Relaxed surfaces of Ba3IrO5 (Immm)

Miller indices refer to the conventional cell with roughly a = 3.9 Å, b = 6.2 Å, c = 12.6 Å. A slab's termination, or an adsorbate's site, needn't be the most stable one. Unless it was free, the lattice is the bulk crystal's, which may come from another functional.

A (011) slab (24 Ba, 8 Ir and 40 O atoms), relaxed in r2SCAN with the first 20 atoms held:
72
Lattice="9.0854 0 0 0.8542 11.9169 0 0 0 26.8809" pbc="T T F"
Ba 3.279 2.316 11.857
Ba 5.773 5.289 11.862
Ba 8.249 8.274 11.857
Ba 1.657 11.248 11.862
O 0.715 1.927 12.638
O 3.202 4.909 12.639
O 5.684 7.885 12.638
O 8.172 10.868 12.639
Ba 6.984 1.752 13.44
Ba 0.383 4.732 13.44
Ba 2.868 7.711 13.44
Ba 5.353 10.69 13.44
O 4.167 1.578 14.242
O 6.65 4.554 14.242
O 9.137 7.536 14.242
O 2.534 10.513 14.242
Ba 1.603 1.189 15.024
Ba 4.079 4.174 15.019
Ba 6.573 7.148 15.024
Ba 9.049 10.132 15.019
Ba 8.806 0.285 8.318
Ba 4.69 6.244 8.319
O 6.301 0.02 8.755
O 8.542 2.754 8.753
O 2.185 5.978 8.755
O 4.426 8.713 8.753
Ba 8.828 5.279 9.295
Ba 4.712 11.237 9.295
Ba 6.105 2.458 9.504
Ba 1.989 8.416 9.504
O 1.629 0.968 10.022
O 4.264 4.209 10.031
O 6.599 6.926 10.022
O 9.233 10.168 10.031
Ir 0.171 2.372 10.691
O 1.434 3.852 10.652
Ir 2.659 5.37 10.692
Ir 5.14 8.331 10.691
O 6.404 9.81 10.653
Ir 7.629 11.328 10.692
O 7.933 0.962 10.819
O 3.818 6.92 10.819
O 5.21 0.63 11.312
O 7.792 3.679 11.313
O 1.094 6.589 11.312
O 3.676 9.637 11.313
O 8.641 2.788 15.568
O 2.17 5.874 15.57
O 4.525 8.746 15.568
O 7.14 11.832 15.57
O 8.544 5.503 16.035
O 4.429 11.461 16.034
Ir 4.723 1.132 16.191
Ir 7.177 4.096 16.195
Ir 0.607 7.09 16.191
Ir 3.062 10.054 16.194
O 5.903 2.652 16.277
O 1.788 8.611 16.277
O 3.104 2.265 16.847
O 8.074 8.224 16.847
O 5.739 5.528 16.865
O 1.623 11.486 16.866
Ba 1.254 4.024 17.361
Ba 6.224 9.983 17.362
Ba 7.64 1.196 17.591
Ba 3.525 7.154 17.591
O 5.19 0.498 18.12
O 7.91 3.729 18.126
O 1.074 6.456 18.12
O 3.795 9.687 18.126
Ba 2.686 0.24 18.556
Ba 7.655 6.199 18.557

A (001) slab (24 Ba, 8 Ir and 40 O atoms), relaxed in r2SCAN with the first 24 atoms held:
72
Lattice="9.9193 0 0 2.2195 9.6671 0 0 0 27.4386" pbc="T T F"
O 7.386 0.063 12.075
O 5.564 2.351 12.075
O 10.424 2.482 12.075
O 8.602 4.77 12.075
O 3.536 4.897 12.075
O 1.715 7.184 12.075
O 6.575 7.316 12.075
O 4.752 9.604 12.075
Ba 4.96 0 13.283
Ba 7.994 2.416 13.272
Ba 1.11 4.834 13.283
Ba 4.144 7.25 13.272
Ba 1.517 1.208 14.156
Ba 4.553 3.625 14.167
Ba 7.586 6.041 14.156
Ba 10.622 8.459 14.167
O 9.01 1.145 15.363
O 3.944 1.271 15.363
O 2.122 3.559 15.363
O 6.982 3.691 15.363
O 5.16 5.978 15.363
O 10.014 6.105 15.363
O 8.191 8.393 15.363
O 3.132 8.524 15.363
Ba 7.994 2.416 8.045
Ba 1.111 4.832 8.036
Ba 4.144 7.25 8.045
Ba 7.18 9.665 8.036
O 7.353 0.1 9.105
O 5.593 2.308 9.103
O 10.395 2.523 9.104
O 8.637 4.732 9.103
O 3.503 4.934 9.105
O 1.743 7.142 9.103
O 6.545 7.357 9.104
O 4.787 9.566 9.103
Ba 3.034 2.418 10.453
Ba 6.068 4.832 10.454
Ba 9.103 7.251 10.453
Ba 2.219 9.666 10.454
Ir 6.468 1.201 10.615
O 7.991 2.42 10.562
Ir 9.521 3.632 10.615
O 1.114 4.828 10.577
Ir 2.618 6.034 10.615
O 4.141 7.254 10.562
Ir 5.671 8.466 10.615
O 7.183 9.662 10.577
Ir 0.009 0.007 16.823
Ir 3.026 2.41 16.824
Ir 6.079 4.841 16.823
Ir 9.095 7.243 16.824
O 1.513 1.213 16.861
O 4.555 3.622 16.877
O 7.583 6.047 16.861
O 10.625 8.455 16.877
Ba 6.478 1.209 16.985
Ba 9.513 3.624 16.986
Ba 2.628 6.043 16.985
Ba 5.663 8.457 16.986
O 9.043 1.108 18.334
O 3.909 1.309 18.336
O 2.151 3.518 18.334
O 6.953 3.734 18.336
O 5.193 5.941 18.334
O 9.979 6.143 18.336
O 8.221 8.352 18.334
O 3.103 8.567 18.336
Ba 1.516 1.21 19.402
Ba 4.552 3.625 19.393
Ba 7.586 6.043 19.402
Ba 10.621 8.459 19.393

A (121) slab (24 Ba, 8 Ir and 40 O atoms, net moment 2 μB), relaxed in r2SCAN with the first 36 atoms held:
72
Lattice="7.2417 0 0 2.5265 8.727 0 0 0 34.0985" pbc="T T F"
Ba 2.594 2.662 12.646
O 5.231 8.688 12.809
O 7.658 4.249 12.937
O 7.521 1.412 13.155
Ba 5.163 5.776 13.155
O 2.668 7.303 13.372
O 5.095 2.863 13.501
Ba 5.205 0.162 13.663
Ir 6.998 2.865 14.348
Ba 8.806 5.557 15.017
O 1.665 2.852 15.184
O 6.62 7.133 15.308
O 6.481 4.3 15.528
Ba 4.124 8.663 15.528
O 6.342 1.467 15.747
O 4.056 5.748 15.871
Ba 4.157 3.043 16.038
Ir 5.965 5.735 16.707
Ba 7.757 8.438 17.392
O 7.868 5.737 17.554
O 3.053 1.297 17.683
Ba 7.8 2.824 17.9
O 5.442 7.188 17.9
O 5.304 4.351 18.118
O 3.016 8.639 18.246
Ba 3.127 5.937 18.409
Ir 4.919 8.64 19.094
Ba 4.201 2.605 19.763
O 6.828 8.627 19.93
O 2.015 4.182 20.054
O 1.876 1.349 20.273
Ba 6.76 5.712 20.273
O 4.264 7.242 20.493
O 6.693 2.797 20.617
Ba 6.793 0.092 20.783
Ir 1.36 2.784 21.453
Ba 7.153 5.195 7.691
O 4.721 4.655 8.058
O 7.664 3.001 8.375
O 4.732 7.368 8.391
Ba 2.954 2.94 8.498
Ba 7.184 0.353 8.653
O 2.369 5.921 8.773
O 4.863 1.392 8.976
Ir 4.261 5.873 9.419
O 6.193 5.707 10.132
Ba 6.212 8.431 10.255
O 1.486 1.224 10.629
Ba 6.188 2.953 10.621
O 3.724 4.405 10.714
O 3.868 7.096 11.007
Ba 8.72 5.916 11.165
O 8.715 8.584 11.198
Ir 3.345 8.645 12.007
Ba 3.163 5.534 22.188
O 3.249 2.82 22.307
Ba 5.753 8.568 22.431
O 8.003 4.312 22.548
O 8.259 7.165 22.55
O 0.695 1.396 22.916
Ba 5.738 2.939 23.204
O 5.632 5.783 23.162
Ir 7.575 5.75 23.905
O 4.644 0.982 24.625
O 2.394 5.651 24.673
Ba 1.899 2.976 24.768
Ba 9.368 8.333 24.797
O 6.898 4.238 25.114
O 7.116 7.154 25.226
Ir 5.853 8.681 25.627
Ba 4.966 5.671 25.713
O 1.764 0.588 26.253

A (121) slab (24 Ba, 8 Ir and 40 O atoms, net moment 1.4 μB), relaxed in r2SCAN with the first 36 atoms held:
72
Lattice="7.2417 0 0 2.5265 8.727 0 0 0 34.1141" pbc="T T F"
Ba 8.806 5.557 12.646
O 1.665 2.852 12.813
O 6.62 7.133 12.937
O 6.481 4.3 13.156
Ba 4.124 8.663 13.156
O 6.342 1.467 13.375
O 4.056 5.748 13.499
Ba 4.157 3.043 13.666
Ir 5.965 5.735 14.335
Ba 7.757 8.438 15.02
O 7.868 5.737 15.183
O 3.053 1.297 15.312
Ba 7.8 2.824 15.529
O 5.442 7.188 15.529
O 5.304 4.351 15.746
O 3.016 8.639 15.875
Ba 3.127 5.937 16.038
Ir 4.919 8.64 16.722
Ba 4.201 2.605 17.392
O 6.828 8.627 17.558
O 2.015 4.182 17.682
O 1.876 1.349 17.902
Ba 6.76 5.712 17.902
O 4.264 7.242 18.121
O 6.693 2.797 18.245
Ba 6.793 0.092 18.412
Ir 1.36 2.784 19.081
Ba 3.152 5.487 19.766
O 3.263 2.785 19.929
O 8.216 7.073 20.058
O 8.079 4.236 20.275
Ba 5.721 8.6 20.275
O 0.699 1.4 20.492
O 5.653 5.688 20.621
Ba 5.763 2.986 20.783
Ir 7.556 5.689 21.468
Ba 6.116 8.096 7.698
O 3.677 7.56 8.043
O 1.215 1.521 8.379
O 6.641 5.912 8.379
Ba 1.934 5.816 8.508
Ba 6.179 3.236 8.672
O 6.068 0.131 8.789
O 3.852 4.277 8.991
Ir 0.706 0.037 9.418
O 5.15 8.587 10.138
Ba 2.648 2.592 10.258
O 7.713 4.143 10.633
Ba 5.176 5.838 10.637
O 2.681 7.277 10.688
O 7.575 1.242 11.006
Ba 5.177 0.075 11.184
O 5.182 2.735 11.196
Ir 7.028 2.815 12.017
Ba 9.375 8.445 22.15
O 2.222 5.694 22.323
O 4.641 1.38 22.489
Ba 2.124 2.737 22.498
O 7.006 7.207 22.528
O 6.872 4.286 22.958
O 4.587 8.643 23.041
Ba 4.7 5.872 23.207
Ir 6.512 8.65 23.781
O 8.522 8.686 24.591
Ba 8.088 6.048 24.764
Ba 5.592 2.527 24.922
O 3.42 1.292 24.969
O 5.822 7.203 25.075
O 3.371 4.317 25.152
Ba 1.438 0.032 25.766
Ir 2.065 3.526 26.119
O 7.875 2.503 26.449

A (121) slab (48 Ba, 16 Ir and 80 O atoms, net moment 1.3 μB), relaxed in r2SCAN with the first 74 atoms held:
144
Lattice="9.0854 0 0 -4.0277 13.9121 0 0 0 34.7834" pbc="T T F"
Ir 2.684 1.031 12.646
Ir 0.67 7.987 12.646
Ba 5.773 0.042 13.315
Ba 3.759 6.999 13.315
O 1.188 6.15 13.482
O -0.826 13.106 13.482
O 6.679 2.581 13.606
O 4.665 9.537 13.606
O 3.919 1.926 13.825
Ba 7.455 5.404 13.825
O 1.905 8.882 13.825
Ba 5.441 12.36 13.825
O 1.159 1.272 14.044
O -0.855 8.228 14.044
O 4.636 4.658 14.168
O 2.622 11.614 14.168
Ba 2.065 3.81 14.335
Ba 0.051 10.766 14.335
Ir 5.154 2.821 15.004
Ir 3.14 9.777 15.004
Ba 8.249 1.851 15.689
Ba 6.235 8.807 15.689
O 5.684 0.994 15.852
O 3.671 7.95 15.852
O 0.081 4.384 15.981
O -1.933 11.34 15.981
Ba 2.868 0.249 16.198
O 6.404 3.727 16.198
Ba 0.854 7.206 16.198
O 4.39 10.684 16.198
O 3.641 3.071 16.415
O 1.627 10.027 16.415
O 7.123 6.461 16.544
O 5.109 13.417 16.544
Ba 4.559 5.604 16.707
Ba 2.545 12.56 16.707
Ir 7.654 4.634 17.392
Ir 5.64 11.59 17.392
Ba 1.657 3.645 18.061
Ba -0.357 10.601 18.061
O 8.172 2.797 18.228
O 6.158 9.753 18.228
O 2.563 6.183 18.352
O 0.55 13.139 18.352
Ba 5.353 2.051 18.571
O -0.197 5.529 18.571
Ba 3.339 9.007 18.571
O -2.211 12.485 18.571
O 6.129 4.874 18.79
O 4.115 11.83 18.79
O 2.534 1.305 18.914
O 0.52 8.261 18.914
Ba -0.036 0.456 19.081
Ba -2.05 7.412 19.081
Ir 1.038 6.424 19.75
Ir -0.976 13.38 19.75
Ba 4.133 5.454 20.435
Ba 2.119 12.41 20.435
O 1.569 4.596 20.598
O -0.445 11.553 20.598
O 7.065 1.031 20.727
O 5.051 7.987 20.727
O 4.302 0.374 20.944
Ba 7.838 3.852 20.944
O 2.288 7.33 20.944
Ba 5.824 10.808 20.944
O -0.475 6.674 21.161
O -2.489 13.63 21.161
O 5.021 3.108 21.29
O 3.008 10.064 21.29
Ba 2.457 2.251 21.453
Ba 0.443 9.207 21.453
Ir 5.552 1.28 22.138
Ir 3.538 8.236 22.138
Ba 7.629 3.563 8.395
O 3.449 9.34 8.355
Ba 6.04 10.486 8.383
Ir 2.769 11.04 8.531
O 4.077 12.362 8.554
O 0.96 11.298 8.8
O 6.188 5.588 8.859
O -2.332 12.939 8.944
O -0.221 6.039 8.988
O 5.577 2.447 9.06
Ba 4.088 6.855 9.255
Ba 0.479 8.517 9.348
Ba 6.159 0.202 9.402
Ba 2.805 2.044 9.35
O -2.181 8.254 9.443
O 8.717 1.105 9.46
O 3.191 4.576 9.623
Ir 5.18 13.15 10.112
Ir -1.81 6.311 10.167
O 5.639 11.256 10.842
Ba -0.785 12.208 10.836
O 7.664 4.436 10.924
Ba 1.222 5.142 10.949
O 4.173 0.725 11.216
O 2.189 7.743 11.21
Ba 5.065 3.741 11.328
O 5.657 6.543 11.472
O -0.641 7.075 11.546
O 3.615 13.291 11.482
Ba 3.018 10.503 11.687
O -2.71 13.874 11.65
O 2.074 2.783 11.805
O 0.151 9.824 11.78
Ba -0.459 1.956 11.88
Ba -2.466 9.002 11.92
Ba 6.662 7.222 22.847
Ba 8.689 0.327 22.902
O 4.051 6.385 22.998
O 2.115 13.447 22.967
Ba 1.194 5.738 23.062
O 6.907 2.305 23.151
O 4.856 9.153 23.227
O 0.573 2.924 23.28
O -1.449 9.684 23.299
Ba -0.871 12.461 23.449
O 4.05 1.576 23.558
O 2.01 8.478 23.571
Ba 2.988 11.068 23.824
Ba 4.973 4.01 23.94
O 7.636 4.959 23.916
O 5.625 11.798 23.854
Ir 8.099 3.071 24.643
Ir 6.018 9.911 24.603
O 1.02 11.647 25.148
O 8.605 1.22 25.303
O 6.402 7.971 25.332
Ba 5.391 0.236 25.449
Ba 2.069 2.102 25.365
Ba 3.73 7.706 25.415
Ba 0.109 9.365 25.521
O -1.353 13.782 25.734
O 6.544 3.294 25.823
O 4.435 10.178 25.79
O -1.968 10.648 25.917
O 3.241 4.914 25.975
O 0.116 3.859 26.195
Ir 1.432 5.173 26.223
Ba 7.25 5.753 26.382
O 0.755 6.87 26.405
Ba -3.403 12.631 26.397

A (101) slab (24 Ba, 8 Ir and 40 O atoms), relaxed in r2SCAN with the first 30 atoms held:
72
Lattice="7.2417 0 0 1.9686 11.1774 0 0 0 29.8239" pbc="T T F"
O 3.706 0.132 12.223
O 2.458 2.777 12.223
O 1.069 5.721 12.223
O 7.063 8.366 12.223
Ir 4.361 2.058 12.672
Ir 1.725 7.647 12.672
O 6.27 1.341 13.102
O 5.022 3.987 13.102
O 3.633 6.93 13.102
O 2.385 9.575 13.102
Ba 1.52 0.718 13.715
Ba 6.125 6.306 13.715
O 3.845 1.814 14.513
Ba 2.527 4.609 14.513
O 8.45 7.403 14.513
Ba 7.132 10.197 14.513
Ba 6.17 2.911 15.311
Ba 3.533 8.5 15.311
O 1.42 2.288 15.924
O 7.273 5.231 15.924
O 6.025 7.876 15.924
O 4.636 10.819 15.924
Ir 3.328 1.571 16.355
Ir 7.933 7.16 16.355
O 5.231 0.852 16.803
O 3.984 3.497 16.803
O 2.595 6.441 16.803
O 8.589 9.085 16.803
Ba 0.49 0.232 17.425
Ba 5.095 5.821 17.425
O 6.734 3.228 7.743
O 4.098 8.816 7.743
Ba 4.375 3.926 7.96
Ba 1.738 9.515 7.96
O 5.848 0.699 8.329
O 3.211 6.287 8.329
Ir 7.46 1.72 8.528
Ir 4.824 7.309 8.528
O 1.884 2.663 8.83
O 6.489 8.252 8.83
O 0.887 0.129 9.504
O 5.492 5.718 9.504
Ba 3.372 0.77 9.583
Ba 7.977 6.359 9.583
O 4.846 2.469 10.789
O 2.21 8.058 10.789
Ba 3.547 4.974 11.221
Ba 8.152 10.562 11.221
Ba 7.225 3.292 11.429
Ba 4.589 8.881 11.429
Ba 1.544 4.152 18.042
Ba 6.149 9.74 18.042
O 2.78 1.273 18.213
O 7.385 6.862 18.213
Ba 5.017 2.395 19.091
Ba 2.38 7.984 19.091
O 0.332 1.778 19.689
O 4.937 7.367 19.689
O 6.126 4.734 19.783
O 3.489 10.322 19.783
Ir 2.241 1.096 20.168
Ir 6.846 6.685 20.168
O 4.138 0.34 20.517
O 2.882 3.106 20.463
O 1.502 5.929 20.517
O 7.487 8.695 20.463
Ba 4.049 5.369 21.235
Ba 8.654 10.958 21.235
Ba 7.89 3.716 21.501
Ba 5.254 9.305 21.501
O 1.631 0.923 21.988
O 6.237 6.512 21.988

A (123) slab (24 Ba, 8 Ir and 40 O atoms, net moment 2 μB), relaxed in r2SCAN with the first 38 atoms held:
72
Lattice="7.2417 0 0 -0.5579 9.903 0 0 0 33.9031" pbc="T T F"
Ba 7.132 1.218 12.769
O 6.853 6.17 12.769
Ba 3.489 2.941 13.51
O 0.789 8.67 13.456
O 0.997 3.814 13.57
Ir 6.33 4.611 13.821
O 4.427 5.424 14.062
Ba 1.926 6.301 14.113
O 4.636 0.575 14.171
O 5.813 3.072 14.86
Ba 5.534 8.023 14.86
O -0.251 5.569 15.55
Ba 1.901 9.746 15.608
O 7.2 0.719 15.659
Ir 5.297 1.532 15.9
O 3.388 2.33 16.151
Ba 0.896 3.202 16.21
O 3.038 7.377 16.265
Ba 4.495 4.925 16.952
O 4.216 9.877 16.952
O 5.952 2.474 17.639
Ba 0.852 6.648 17.693
O 5.602 7.521 17.752
Ir 3.693 8.318 18.003
O 1.79 9.131 18.244
Ba 7.089 0.105 18.295
O 2 4.282 18.353
Ba 3.456 1.827 19.043
O 3.177 6.779 19.043
O 4.354 9.276 19.732
Ba -0.178 3.55 19.79
O 4.563 4.426 19.842
Ir 2.66 5.239 20.082
O 0.752 6.037 20.333
O 0.959 1.181 20.447
Ba 5.502 6.909 20.393
O 2.138 3.681 21.134
Ba 1.859 8.632 21.134
O 1.057 0.016 8.126
O 2.154 2.73 8.822
Ba 1.678 7.899 8.811
Ba 5.636 9.267 9.26
O 3.651 0.291 9.453
Ir 1.711 1.127 9.66
Ba 4.582 2.624 9.742
O 6.776 6.861 9.871
O 7.027 1.772 10.01
O 0.683 9.41 10.727
Ba 0.755 4.244 10.87
O 2.452 2.019 11.382
Ba 4.673 6.138 11.411
O 2.126 6.93 11.378
Ir 0.173 7.76 11.698
O 5.493 8.556 11.939
O 5.636 3.698 12.015
Ba 2.986 9.453 12.055
O 3.549 1.28 21.937
O 3.244 6.166 21.885
Ba 6.003 0.402 22.137
Ir 1.633 2.041 22.141
O 6.893 2.843 22.342
Ba 4.402 3.695 22.489
O 1.223 0.348 22.932
Ba 0.865 5.143 23.043
O 6.093 6.835 23.156
O 2.328 2.948 23.864
O 1.326 7.609 24.179
Ba 3.773 6.805 24.293
O 4.936 8.922 24.427
Ir 6.745 8.163 24.496
Ba 2.694 0.584 24.844
O 0.051 9.36 25.767

A (123) slab (24 Ba, 8 Ir and 40 O atoms), relaxed in r2SCAN with the first 33 atoms held:
72
Lattice="7.2417 0 0 -0.5579 9.903 0 0 0 31.8421" pbc="T T F"
O 3.426 4.963 12.769
Ba 5.567 9.137 12.823
O 3.633 0.107 12.883
Ir 1.725 0.904 13.134
O 7.063 1.717 13.375
Ba 4.563 2.594 13.426
O 6.715 6.77 13.484
Ba 0.929 4.316 14.173
O 0.65 9.268 14.173
O 2.385 1.862 14.863
Ba 4.537 6.039 14.921
O 2.037 6.915 14.972
Ir 0.134 7.728 15.213
O 5.467 8.525 15.464
Ba 2.975 9.398 15.523
O 5.675 3.67 15.578
Ba 7.132 1.218 16.265
O 6.853 6.17 16.265
Ba 3.489 2.941 17.006
O 0.789 8.67 16.952
O 0.997 3.814 17.065
Ir 6.33 4.611 17.316
O 4.427 5.424 17.557
Ba 1.926 6.301 17.608
O 4.636 0.575 17.666
O 5.813 3.072 18.356
Ba 5.534 8.023 18.356
O -0.251 5.569 19.045
Ba 1.901 9.746 19.103
O 7.2 0.719 19.155
Ir 5.297 1.532 19.395
O 3.388 2.33 19.646
Ba 0.896 3.202 19.706
O 4.171 7.926 7.255
Ba 4.589 3.53 8.387
Ba 1.083 5.635 8.649
O 5.78 6.308 8.799
Ir 3.889 7.238 8.849
Ba 6.481 9.011 8.839
O 5.736 1.265 8.862
O 1.992 8.02 9.097
O 2.231 3.234 9.25
Ba 3.485 0.459 10.135
O 3.193 5.793 10.188
O 4.451 8.068 10.617
Ba 0.027 2.347 10.66
O 4.741 3.332 10.871
Ir 2.788 4.089 11.052
O 0.866 4.882 11.218
Ba 5.627 5.761 11.36
O 0.464 9.835 11.371
O 2.33 2.402 12.018
Ba 1.909 7.389 12.094
O 3.006 7.282 19.899
O 4.323 9.691 20.259
Ba 4.606 4.817 20.401
O 5.949 2.482 21.137
Ba 0.674 6.846 21.123
O 5.424 7.393 21.418
Ir 3.609 8.315 21.566
O 1.816 9.21 21.591
Ba 7.052 0.14 21.892
O 1.839 3.772 22.205
Ba 3.284 1.518 22.739
O 2.922 7.037 22.913
O 4.348 4.694 23.146
Ir 2.446 5.251 23.073
O 4.33 9.3 23.113
O 0.459 5.775 23.348
O 0.982 1.462 23.586
Ba 6.792 3.357 23.556
Ba 5.401 6.928 23.918

A (123) slab (48 Ba, 16 Ir and 80 O atoms), relaxed in r2SCAN with the first 68 atoms held:
144
Lattice="9.9187 0 0 0.8147 14.4605 0 0 0 32.5291" pbc="T T F"
Ba 9.217 1.158 12.823
O 5.169 3.531 12.769
Ba 9.624 8.388 12.823
O 5.577 10.761 12.769
O 0.31 3.597 12.883
O 0.717 10.827 12.883
Ir 1.213 5.457 13.134
Ir 1.621 12.688 13.134
O 1.724 0.081 13.375
Ba 2.74 2.529 13.426
O 2.132 7.312 13.375
Ba 3.148 9.759 13.426
O 6.789 0.145 13.484
O 7.197 7.375 13.484
Ba 4.664 6.06 14.173
O 9.624 6.06 14.173
Ba 5.072 13.29 14.173
O 10.031 13.29 14.173
Ba 6.181 2.36 14.921
O 2.132 4.744 14.863
Ba 6.589 9.591 14.921
O 2.539 11.974 14.863
O 7.197 4.808 14.972
O 7.604 12.038 14.972
Ir 8.116 6.662 15.213
Ir 8.523 13.892 15.213
O 8.612 1.292 15.464
Ba 9.623 3.731 15.523
O 9.019 8.523 15.464
Ba 10.031 10.961 15.523
O 3.752 1.358 15.578
O 4.159 8.589 15.578
Ba 1.222 0.041 16.265
O 6.182 0.041 16.265
Ba 1.63 7.272 16.265
O 6.589 7.272 16.265
Ba 3.148 3.582 17.006
O 9.019 5.955 16.952
Ba 3.555 10.812 17.006
O 9.426 13.185 16.952
O 4.159 6.021 17.065
O 4.566 13.251 17.065
Ir 4.655 0.651 17.316
Ir 5.063 7.881 17.316
O 5.574 2.505 17.557
Ba 6.59 4.952 17.608
O 5.981 9.736 17.557
Ba 6.997 12.183 17.608
O 0.72 2.569 17.666
O 1.128 9.799 17.666
O 3.147 1.253 18.356
Ba 8.106 1.253 18.356
O 3.555 8.483 18.356
Ba 8.514 8.483 18.356
O 5.982 7.168 19.045
O 6.389 14.398 19.045
Ba 10.031 4.784 19.103
Ba 10.438 12.014 19.103
O 0.72 0.001 19.155
O 1.128 7.231 19.155
Ir 1.639 1.856 19.395
Ir 2.046 9.086 19.395
O 2.543 3.716 19.646
O 2.95 10.946 19.646
Ba 3.554 6.155 19.706
Ba 3.961 13.385 19.706
O 7.601 3.782 19.76
O 8.009 11.012 19.76
O 8.292 9.828 7.189
Ba 4.06 9.65 8.371
Ba 5.774 5.801 8.583
O 1.24 1.05 8.715
Ba 6.365 13.086 8.717
O 6.649 8.29 8.79
Ir 7.739 10.098 8.829
Ba 9.887 14.375 8.824
O 1.656 8.654 8.877
Ba 9.374 7.391 8.973
O 8.675 11.898 9.079
O 6.746 0.936 9.312
O 3.919 12 9.255
O 7.956 4.782 9.434
O 3.409 5.025 9.354
Ba 1.325 3.389 9.538
Ir 7.378 2.87 9.589
O 5.592 3.509 9.848
Ba 1.058 10.884 10.132
O 8.976 2.212 10.159
O 6.397 10.92 10.207
Ba 3.149 14.315 10.54
O 8.57 9.467 10.592
Ba 2.693 7.118 10.683
O 3.267 2.399 10.937
O 3.842 9.535 10.866
Ir 4.262 4.216 11.024
Ir 4.719 11.419 11.059
O 5.255 6.003 11.16
O 5.621 13.264 11.248
O 10.203 6.252 11.396
Ba 6.207 8.467 11.354
O 10.605 13.4 11.386
Ba 5.544 1.216 11.464
O 3.086 12.028 12.032
Ba 7.863 4.977 12.125
Ba 8.077 12.136 12.094
O 2.832 4.895 12.16
Ba 4.907 2.335 20.404
O 9.938 2.418 20.37
Ba 5.509 9.639 20.436
O 0.58 9.744 20.495
O 2.567 1.061 21.134
Ba 7.227 6.098 21.064
O 2.98 8.374 21.144
Ba 7.379 13.307 21.174
O 7.964 8.511 21.283
O 7.516 1.311 21.369
Ir 8.508 3.097 21.505
Ir 8.868 10.355 21.47
O 9.504 4.914 21.592
O 9.746 12.238 21.662
Ba 0.158 0.195 21.847
O 5.017 12.302 21.932
Ba 0.518 7.457 21.989
O 7.194 10.858 22.329
O 3.795 5.104 22.369
Ba 2.605 10.889 22.397
O 7.178 3.805 22.679
Ir 5.393 4.445 22.939
Ba 1.528 3.924 22.99
O 4.813 2.533 23.095
O 9.36 2.288 23.176
O 6.025 6.38 23.216
O 9.67 9.774 23.274
O 4.911 9.877 23.45
Ba 4.208 14.382 23.559
Ba 3.698 7.4 23.704
Ir 5.842 11.679 23.698
O 2.007 13.12 23.652
O 6.93 13.487 23.737
O 1.613 6.263 23.814
Ba 7.222 8.689 23.813
Ba 6.993 1.514 23.945
Ba 9.523 12.124 24.158
O 5.264 11.966 25.327
